Relaxed surfaces of AlZnSbTe (R3m)

Miller indices refer to the conventional cell with roughly a = 4.3 Å, c = 21.0 Å. A slab's termination, or an adsorbate's site, needn't be the most stable one. Unless it was free, the lattice is the bulk crystal's, which may come from another functional.

A (11-20) slab with NH3 added as an adsorbate (Al4H3NSb4Te4Zn4), relaxed in r2SCAN with the first 8 atoms held:
20
Lattice="7.5272 0 0 -2.5121 7.1005 0 0 0 20.8028" pbc="T T F"
Sb 5.096 4.403 5.557
Te 2.447 0.916 5.75
Zn 2.851 3.448 6.439
Al -2.29 6.851 6.473
Al 6.121 3.669 7.902
Zn 3.686 0.098 7.959
Sb 6.154 0.992 8.147
Te 1.136 4.521 8.119
Sb 4.924 4.523 10.138
Te 2.382 0.975 10.199
Zn 2.439 3.669 10.333
Al 7.363 0.099 10.388
Zn 1.581 6.999 11.881
Al 6.284 3.47 12.148
Te 1.19 4.471 12.559
Sb 6.334 0.873 12.718
H 4.274 4.002 13.647
H 5.187 5.349 13.554
N 5.241 4.33 13.656
H 5.624 4.131 14.576

A (11-20) slab with NH3 added as an adsorbate (Al4H3NSb4Te4Zn4), relaxed in r2SCAN with the first 8 atoms held:
20
Lattice="7.5272 0 0 -2.5121 7.1005 0 0 0 20.8028" pbc="T T F"
Sb 5.096 4.403 5.557
Te 2.447 0.916 5.75
Zn 2.851 3.448 6.439
Al -2.29 6.851 6.473
Al 6.121 3.669 7.902
Zn 3.686 0.098 7.959
Sb 6.154 0.992 8.147
Te 1.136 4.521 8.119
Te 2.403 0.96 10.169
Sb 4.912 4.538 10.174
Zn 2.434 3.641 10.322
Al 7.384 0.122 10.384
Al -1 3.292 11.839
Zn 3.851 0.066 12.228
Te 1.213 4.467 12.549
Sb 6.318 0.847 12.713
H 1.619 0.487 13.632
H 2.565 1.802 13.737
N 2.587 0.785 13.759
H 2.878 0.503 14.688
